Relaxed structures from a DFT study of CH3N(CH3)CH2CH2NCH3 adsorbed on Si-terminated CoSi2(111)

They can include metastable forms and reference structures, such as a clean host or a free molecule. Learned potentials proposed many of the starting structures, and made any amorphous part.

A slab (C5Co36H13N2Si72), relaxed in rev-vdW-DF2 with the first 54 atoms held:
128
Lattice="11.3475 0 0 -5.6737 9.8272 0 0 0 27.5" pbc="T T F"
Si 0 2.184 6
Si 3.783 2.184 6
Si 7.565 2.184 6
Si -1.891 5.46 6
Si 1.891 5.46 6
Si 5.674 5.46 6
Si -3.782 8.735 6
Si 0 8.735 6
Si 3.783 8.735 6
Co 1.891 1.092 6.772
Co 5.674 1.092 6.772
Co 9.456 1.092 6.772
Co 0 4.368 6.772
Co 3.783 4.368 6.772
Co 7.565 4.368 6.772
Co -1.891 7.643 6.772
Co 1.891 7.643 6.772
Co 5.674 7.643 6.772
Si 0 0 7.544
Si 3.783 0 7.544
Si 7.565 0 7.544
Si -1.891 3.276 7.544
Si 1.891 3.276 7.544
Si 5.674 3.276 7.544
Si -3.783 6.552 7.544
Si 0 6.552 7.544
Si 3.783 6.552 7.544
Si 1.891 1.092 9.088
Si 5.674 1.092 9.088
Si 9.456 1.092 9.088
Si 0 4.368 9.088
Si 3.783 4.368 9.088
Si 7.565 4.368 9.088
Si -1.891 7.643 9.088
Si 1.891 7.643 9.088
Si 5.674 7.643 9.088
Co 0 0 9.861
Co 3.783 0 9.861
Co 7.565 0 9.861
Co -1.891 3.276 9.861
Co 1.891 3.276 9.861
Co 5.674 3.276 9.861
Co -3.783 6.552 9.861
Co 0 6.552 9.861
Co 3.783 6.552 9.861
Si 0 2.184 10.633
Si 3.783 2.184 10.633
Si 7.565 2.184 10.633
Si -1.891 5.46 10.633
Si 1.891 5.46 10.633
Si 5.674 5.46 10.633
Si -3.782 8.735 10.633
Si 0 8.735 10.633
Si 3.783 8.735 10.633
Si -1.866 3.278 12.194
Si 1.919 3.256 12.187
Si 5.703 3.261 12.188
Si -3.748 6.535 12.191
Si 0.024 6.537 12.184
Si 3.816 6.536 12.186
Si -5.626 9.797 12.194
Si -1.864 9.803 12.194
Si 1.897 9.801 12.194
Co 0.026 2.162 12.922
Co 3.808 2.168 12.928
Co 7.588 2.169 12.931
Co 1.921 5.444 12.919
Co 5.705 5.445 12.934
Co 3.81 8.722 12.915
Co -1.865 5.469 12.973
Co -3.734 8.704 12.971
Co -0.002 8.704 12.975
Si 1.916 1.073 13.7
Si 5.691 1.077 13.706
Si 9.475 1.077 13.683
Si 0.024 4.358 13.682
Si 3.81 4.354 13.694
Si 7.587 4.362 13.715
Si 1.911 7.628 13.689
Si 5.698 7.628 13.703
Si -1.878 7.626 13.831
Si 0.02 2.18 15.226
Si 3.796 2.177 15.237
Si 7.568 2.185 15.241
Si 1.949 5.421 15.212
Si 3.796 8.714 15.217
Si 5.688 5.448 15.255
Si -1.871 5.469 15.291
Si -3.742 8.684 15.305
Si -0.008 8.697 15.293
Co 1.893 1.077 15.996
Co 5.689 1.071 16.007
Co 9.465 1.077 15.979
Co 3.806 4.344 16.001
Co 0.027 4.367 15.97
Co 7.581 4.378 16.023
Co 1.906 7.625 15.982
Co 5.679 7.632 15.999
Co -1.908 7.612 16.279
Si 11.333 0.002 16.628
Si 9.469 3.238 16.616
Si 1.921 9.817 16.637
Si 3.772 0.072 16.668
Si 1.895 3.265 16.681
Si 5.689 3.258 16.687
Si 0.116 6.499 16.702
Si 3.781 6.543 16.657
Si 7.475 6.525 16.848
N -0.943 7.035 18.103
H -1.727 5.098 18.175
H 0.138 8.828 18.433
C -1.499 5.915 18.871
H 6.178 8.38 18.911
H -3.419 8.704 18.941
H 5.319 6.21 18.957
N 7.386 6.651 19.015
C -0.421 8.076 19.002
H 6.384 4.794 19.179
C -4.215 8.072 19.357
C 6.224 5.843 19.46
H -1.242 8.589 19.529
H -0.719 5.526 19.556
C -2.725 6.175 19.727
H 0.258 7.626 19.748
H -2.964 5.211 20.201
H -2.509 6.887 20.54
H -4.261 8.188 20.453
H 6.103 5.931 20.554

A slab (C5Co36H13N2Si72), relaxed in rev-vdW-DF2 with the first 54 atoms held:
128
Lattice="11.3475 0 0 -5.6737 9.8272 0 0 0 27.5" pbc="T T F"
Si 0 2.184 6
Si 3.783 2.184 6
Si 7.565 2.184 6
Si -1.891 5.46 6
Si 1.891 5.46 6
Si 5.674 5.46 6
Si -3.782 8.735 6
Si 0 8.735 6
Si 3.783 8.735 6
Co 1.891 1.092 6.772
Co 5.674 1.092 6.772
Co 9.456 1.092 6.772
Co 0 4.368 6.772
Co 3.783 4.368 6.772
Co 7.565 4.368 6.772
Co -1.891 7.643 6.772
Co 1.891 7.643 6.772
Co 5.674 7.643 6.772
Si 0 0 7.544
Si 3.783 0 7.544
Si 7.565 0 7.544
Si -1.891 3.276 7.544
Si 1.891 3.276 7.544
Si 5.674 3.276 7.544
Si -3.783 6.552 7.544
Si 0 6.552 7.544
Si 3.783 6.552 7.544
Si 1.891 1.092 9.088
Si 5.674 1.092 9.088
Si 9.456 1.092 9.088
Si 0 4.368 9.088
Si 3.783 4.368 9.088
Si 7.565 4.368 9.088
Si -1.891 7.643 9.088
Si 1.891 7.643 9.088
Si 5.674 7.643 9.088
Co 0 0 9.861
Co 3.783 0 9.861
Co 7.565 0 9.861
Co -1.891 3.276 9.861
Co 1.891 3.276 9.861
Co 5.674 3.276 9.861
Co -3.783 6.552 9.861
Co 0 6.552 9.861
Co 3.783 6.552 9.861
Si 0 2.184 10.633
Si 3.783 2.184 10.633
Si 7.565 2.184 10.633
Si -1.891 5.46 10.633
Si 1.891 5.46 10.633
Si 5.674 5.46 10.633
Si -3.782 8.735 10.633
Si 0 8.735 10.633
Si 3.783 8.735 10.633
Si -1.842 3.249 12.194
Si 1.918 3.252 12.192
Si 5.677 3.251 12.194
Si 0.026 6.532 12.187
Si 3.811 6.537 12.188
Si -3.754 6.559 12.195
Si -5.637 9.814 12.191
Si -1.867 9.813 12.184
Si 1.922 9.814 12.185
Co 7.591 2.174 12.913
Co -1.865 5.44 12.926
Co 1.915 5.443 12.927
Co 5.699 5.446 12.93
Co 0.027 8.718 12.919
Co 3.813 8.723 12.932
Co 0.051 2.156 12.973
Co 3.778 2.152 12.974
Co -3.752 8.751 12.98
Si 5.692 1.077 13.684
Si 9.479 1.081 13.693
Si 0.023 4.352 13.705
Si 3.8 4.353 13.702
Si 7.585 4.356 13.687
Si -1.867 7.635 13.694
Si 1.918 7.629 13.689
Si 5.696 7.641 13.703
Si 1.903 1.078 13.84
Si 7.575 2.17 15.216
Si 1.901 5.449 15.233
Si -1.872 5.459 15.232
Si 5.684 5.464 15.239
Si 0.055 8.695 15.211
Si 0.041 2.141 15.307
Si 3.773 2.142 15.292
Si 3.796 8.729 15.252
Si -3.759 8.756 15.305
Co 5.683 1.067 15.972
Co 9.453 1.09 15.982
Co 3.798 4.343 15.999
Co 0.001 4.357 16.006
Co 7.578 4.362 15.986
Co -1.867 7.641 15.99
Co 1.914 7.619 15.995
Co 5.692 7.657 16.002
Co 1.88 1.08 16.303
Si 5.712 3.269 16.616
Si 9.444 3.278 16.64
Si -3.77 6.531 16.64
Si 1.877 3.359 16.688
Si 0.008 6.544 16.684
Si 3.794 6.527 16.65
Si -1.778 9.755 16.719
Si 1.888 9.814 16.653
Si 5.565 9.814 16.829
N 2.902 0.557 18.116
H 4.141 2.266 18.321
H -3.774 8.549 18.408
C 3.544 1.593 18.944
H 3.915 8.234 18.948
C -3.478 9.433 18.994
N 5.355 9.779 19.017
H 9.063 0.742 19.061
H -0.99 1.96 19.11
H 5.594 7.672 19.132
C 4.876 8.443 19.437
C 10.052 0.97 19.473
H 2.8 2.207 19.475
H 1.096 1.345 19.647
C 0.986 0.254 19.665
H 4.215 1.117 19.683
H -2.772 9.079 19.768
H 4.745 8.43 20.534
H 10.015 0.969 20.577
H -4.761 9.775 20.725

A slab (C5Co36H13N2Si72), relaxed in rev-vdW-DF2 with the first 54 atoms held:
128
Lattice="11.3475 0 0 -5.6737 9.8272 0 0 0 27.5" pbc="T T F"
Si 0 2.184 6
Si 3.783 2.184 6
Si 7.565 2.184 6
Si -1.891 5.46 6
Si 1.891 5.46 6
Si 5.674 5.46 6
Si -3.782 8.735 6
Si 0 8.735 6
Si 3.783 8.735 6
Co 1.891 1.092 6.772
Co 5.674 1.092 6.772
Co 9.456 1.092 6.772
Co 0 4.368 6.772
Co 3.783 4.368 6.772
Co 7.565 4.368 6.772
Co -1.891 7.643 6.772
Co 1.891 7.643 6.772
Co 5.674 7.643 6.772
Si 0 0 7.544
Si 3.783 0 7.544
Si 7.565 0 7.544
Si -1.891 3.276 7.544
Si 1.891 3.276 7.544
Si 5.674 3.276 7.544
Si -3.783 6.552 7.544
Si 0 6.552 7.544
Si 3.783 6.552 7.544
Si 1.891 1.092 9.088
Si 5.674 1.092 9.088
Si 9.456 1.092 9.088
Si 0 4.368 9.088
Si 3.783 4.368 9.088
Si 7.565 4.368 9.088
Si -1.891 7.643 9.088
Si 1.891 7.643 9.088
Si 5.674 7.643 9.088
Co 0 0 9.861
Co 3.783 0 9.861
Co 7.565 0 9.861
Co -1.891 3.276 9.861
Co 1.891 3.276 9.861
Co 5.674 3.276 9.861
Co -3.783 6.552 9.861
Co 0 6.552 9.861
Co 3.783 6.552 9.861
Si 0 2.184 10.633
Si 3.783 2.184 10.633
Si 7.565 2.184 10.633
Si -1.891 5.46 10.633
Si 1.891 5.46 10.633
Si 5.674 5.46 10.633
Si -3.782 8.735 10.633
Si 0 8.735 10.633
Si 3.783 8.735 10.633
Si 1.938 3.247 12.194
Si 9.464 3.248 12.195
Si 5.703 3.251 12.191
Si -3.756 6.533 12.189
Si 3.809 6.531 12.185
Si 0.023 6.561 12.194
Si -5.644 9.814 12.187
Si -1.858 9.815 12.192
Si 1.915 9.813 12.184
Co 0.029 2.171 12.926
Co -1.868 5.444 12.93
Co 1.912 5.442 12.913
Co 5.699 5.439 12.932
Co -3.757 8.722 12.927
Co 3.811 8.72 12.919
Co 7.566 2.15 12.98
Co 3.832 2.153 12.973
Co 0.025 8.755 12.974
Si 1.916 1.08 13.705
Si 9.476 1.076 13.694
Si 7.578 4.349 13.704
Si 0.02 4.356 13.687
Si 3.804 4.353 13.693
Si -1.87 7.635 13.702
Si 1.913 7.635 13.684
Si 5.699 7.627 13.689
Si 5.691 1.088 13.839
Si 0.01 2.168 15.232
Si -1.892 5.448 15.239
Si 1.908 5.459 15.216
Si -3.769 8.732 15.233
Si 3.845 8.708 15.211
Si 3.84 2.169 15.307
Si 7.558 2.153 15.305
Si 5.685 5.45 15.252
Si 0.031 8.764 15.292
Co 1.901 1.096 16.005
Co 9.47 1.072 15.99
Co 7.561 4.344 16.004
Co 0.01 4.359 15.986
Co 3.782 4.372 15.982
Co -1.863 7.642 15.999
Co 1.917 7.648 15.972
Co 5.706 7.635 15.995
Co 5.679 1.107 16.302
Si -1.868 3.275 16.641
Si 1.882 3.284 16.639
Si 0.024 6.522 16.616
Si -3.756 6.553 16.651
Si 3.791 6.561 16.654
Si -5.663 9.824 16.684
Si -1.97 9.797 16.688
Si 2.01 9.765 16.719
Si 5.628 3.374 16.83
N 6.643 0.488 18.116
H 0.117 8.384 18.319
H 7.733 2.273 18.407
H 6.132 5.596 18.933
C 0.391 9.241 18.943
C 7.118 1.573 18.994
N 5.545 3.568 19.018
H 3.478 3.109 19.109
H 7.475 4.444 19.135
H 3.856 4.847 19.054
C 6.443 4.668 19.433
C 4.169 3.882 19.47
H -0.521 9.574 19.463
H 5.073 1.648 19.683
C 5.958 2.297 19.674
H 1.133 8.905 19.69
H 7.781 1.136 19.764
H 6.381 4.798 20.528
H 4.148 3.918 20.574
H 6.205 2.529 20.727

A slab (C5Co36H13N2Si72), relaxed in rev-vdW-DF2 with the first 54 atoms held:
128
Lattice="11.3475 0 0 -5.6737 9.8272 0 0 0 27.5" pbc="T T F"
Si 0 2.184 6
Si 3.783 2.184 6
Si 7.565 2.184 6
Si -1.891 5.46 6
Si 1.891 5.46 6
Si 5.674 5.46 6
Si -3.782 8.735 6
Si 0 8.735 6
Si 3.783 8.735 6
Co 1.891 1.092 6.772
Co 5.674 1.092 6.772
Co 9.456 1.092 6.772
Co 0 4.368 6.772
Co 3.783 4.368 6.772
Co 7.565 4.368 6.772
Co -1.891 7.643 6.772
Co 1.891 7.643 6.772
Co 5.674 7.643 6.772
Si 0 0 7.544
Si 3.783 0 7.544
Si 7.565 0 7.544
Si -1.891 3.276 7.544
Si 1.891 3.276 7.544
Si 5.674 3.276 7.544
Si -3.783 6.552 7.544
Si 0 6.552 7.544
Si 3.783 6.552 7.544
Si 1.891 1.092 9.088
Si 5.674 1.092 9.088
Si 9.456 1.092 9.088
Si 0 4.368 9.088
Si 3.783 4.368 9.088
Si 7.565 4.368 9.088
Si -1.891 7.643 9.088
Si 1.891 7.643 9.088
Si 5.674 7.643 9.088
Co 0 0 9.861
Co 3.783 0 9.861
Co 7.565 0 9.861
Co -1.891 3.276 9.861
Co 1.891 3.276 9.861
Co 5.674 3.276 9.861
Co -3.783 6.552 9.861
Co 0 6.552 9.861
Co 3.783 6.552 9.861
Si 0 2.184 10.633
Si 3.783 2.184 10.633
Si 7.565 2.184 10.633
Si -1.891 5.46 10.633
Si 1.891 5.46 10.633
Si 5.674 5.46 10.633
Si -3.782 8.735 10.633
Si 0 8.735 10.633
Si 3.783 8.735 10.633
Si -1.856 3.253 12.19
Si 1.923 3.259 12.193
Si 5.704 3.256 12.194
Si -3.749 6.533 12.191
Si 0.032 6.532 12.185
Si 3.812 6.533 12.195
Si -5.646 9.812 12.19
Si -1.862 9.811 12.179
Si 1.921 9.807 12.192
Co 0.029 2.169 12.938
Co 7.596 2.168 12.938
Co -1.861 5.433 12.931
Co 1.918 5.443 12.948
Co 5.703 5.442 12.942
Co -3.762 8.722 12.937
Co 0.03 8.717 12.947
Co 3.809 8.72 12.941
Co 3.81 2.169 12.954
Si 1.917 1.076 13.695
Si 5.694 1.075 13.684
Si 9.482 1.078 13.707
Si 0.023 4.359 13.712
Si 3.803 4.355 13.71
Si 7.59 4.354 13.702
Si -1.868 7.63 13.662
Si 1.909 7.628 13.708
Si 5.696 7.633 13.704
Si 0.019 2.183 15.247
Si 7.6 2.17 15.247
Si -1.863 5.434 15.25
Si 3.803 2.166 15.287
Si 5.695 5.443 15.254
Si 1.908 5.451 15.273
Si -3.761 8.731 15.264
Si 0.012 8.722 15.29
Si 3.8 8.725 15.255
Co -1.878 7.613 15.93
Co 1.908 1.088 15.983
Co 5.702 1.093 15.962
Co 9.486 1.083 16.013
Co 7.588 4.349 16.008
Co 0.019 4.374 16.022
Co 3.803 4.362 16.014
Co 1.899 7.628 16.01
Co 5.689 7.634 16.007
Si -3.767 6.539 16.624
Si -1.871 3.264 16.669
Si 1.893 3.271 16.67
Si 5.698 3.274 16.667
Si 3.801 6.553 16.659
Si -5.658 9.821 16.676
Si 1.913 9.822 16.655
Si -0.011 6.561 16.782
Si -1.877 9.777 16.76
N -1.804 9.761 18.511
H 3.857 2.027 18.703
H -2.303 7.76 18.694
H 1.603 5.238 18.883
N -0.014 6.609 18.897
H 0.437 8.662 18.931
H -1.987 5.792 18.963
H 2.068 6.956 19.06
H -0.665 4.621 19.154
C -1.716 8.511 19.244
C 4.044 1.132 19.313
C -1.002 5.631 19.42
C 1.337 6.194 19.356
C -0.274 7.988 19.437
H 5.069 1.217 19.726
H 3.328 1.136 20.156
H -2.195 8.644 20.23
H -1.073 5.73 20.516
H 1.33 6.08 20.453
H -0.006 7.955 20.508

A slab (C5Co36H13N2Si72), relaxed in rev-vdW-DF2 with the first 54 atoms held:
128
Lattice="11.3475 0 0 -5.6737 9.8272 0 0 0 27.5" pbc="T T F"
Si 0 2.184 6
Si 3.783 2.184 6
Si 7.565 2.184 6
Si -1.891 5.46 6
Si 1.891 5.46 6
Si 5.674 5.46 6
Si -3.782 8.735 6
Si 0 8.735 6
Si 3.783 8.735 6
Co 1.891 1.092 6.772
Co 5.674 1.092 6.772
Co 9.456 1.092 6.772
Co 0 4.368 6.772
Co 3.783 4.368 6.772
Co 7.565 4.368 6.772
Co -1.891 7.643 6.772
Co 1.891 7.643 6.772
Co 5.674 7.643 6.772
Si 0 0 7.544
Si 3.783 0 7.544
Si 7.565 0 7.544
Si -1.891 3.276 7.544
Si 1.891 3.276 7.544
Si 5.674 3.276 7.544
Si -3.783 6.552 7.544
Si 0 6.552 7.544
Si 3.783 6.552 7.544
Si 1.891 1.092 9.088
Si 5.674 1.092 9.088
Si 9.456 1.092 9.088
Si 0 4.368 9.088
Si 3.783 4.368 9.088
Si 7.565 4.368 9.088
Si -1.891 7.643 9.088
Si 1.891 7.643 9.088
Si 5.674 7.643 9.088
Co 0 0 9.861
Co 3.783 0 9.861
Co 7.565 0 9.861
Co -1.891 3.276 9.861
Co 1.891 3.276 9.861
Co 5.674 3.276 9.861
Co -3.783 6.552 9.861
Co 0 6.552 9.861
Co 3.783 6.552 9.861
Si 0 2.184 10.633
Si 3.783 2.184 10.633
Si 7.565 2.184 10.633
Si -1.891 5.46 10.633
Si 1.891 5.46 10.633
Si 5.674 5.46 10.633
Si -3.782 8.735 10.633
Si 0 8.735 10.633
Si 3.783 8.735 10.633
Si -1.861 3.257 12.194
Si 1.919 3.258 12.186
Si 5.7 3.258 12.192
Si -3.752 6.532 12.191
Si 0.034 6.526 12.192
Si 3.811 6.532 12.18
Si -5.643 9.811 12.191
Si -1.861 9.812 12.188
Si 1.921 9.811 12.191
Co 0.025 2.169 12.946
Co 3.807 2.168 12.943
Co 7.589 2.17 12.946
Co -1.864 5.44 12.94
Co 5.704 5.443 12.941
Co -3.752 8.72 12.922
Co 0.025 8.717 12.933
Co 3.809 8.725 12.943
Co 1.92 5.439 12.964
Si 1.911 1.08 13.701
Si 5.695 1.077 13.7
Si 9.478 1.081 13.71
Si 0.025 4.352 13.714
Si 3.807 4.357 13.691
Si 7.586 4.357 13.711
Si -1.874 7.628 13.697
Si 1.918 7.628 13.682
Si 5.694 7.629 13.684
Si -3.764 8.728 15.227
Si 0.012 8.723 15.239
Si 0.024 2.171 15.269
Si 3.8 2.158 15.26
Si 7.583 2.168 15.263
Si -1.865 5.435 15.252
Si 1.93 5.443 15.307
Si 5.69 5.443 15.267
Si 3.8 8.726 15.27
Co 1.907 1.085 16.003
Co 5.69 1.07 16.002
Co 9.474 1.084 16.016
Co 0.033 4.342 16.021
Co 3.8 4.333 15.975
Co 7.588 4.359 16.019
Co -1.884 7.626 15.998
Co 1.898 7.635 15.961
Co 5.695 7.633 15.969
Si -0.007 6.548 16.64
Si -1.88 9.801 16.642
Si -1.879 3.268 16.68
Si 5.691 3.253 16.66
Si -3.776 6.552 16.657
Si -5.653 9.809 16.657
Si 1.9 9.817 16.67
Si 1.919 3.249 16.791
Si 3.823 6.577 16.76
H 1.75 5.672 18.364
N 3.678 6.449 18.504
H 1.94 1.103 19.037
H 3.594 1.772 18.973
N 2.047 3.218 18.973
H 5.45 7.477 18.952
H 0.043 2.572 19.135
H 3.962 4.049 19.081
C 2.578 5.707 19.091
H 0.255 4.336 19.221
C 2.591 1.908 19.401
C 0.682 3.374 19.529
C 2.966 4.273 19.494
C 4.696 6.858 19.456
H 5.218 5.99 19.907
H 2.192 6.263 19.968
H 4.239 7.444 20.276
H 2.652 1.88 20.503
H 0.722 3.31 20.631
H 3.009 4.153 20.592
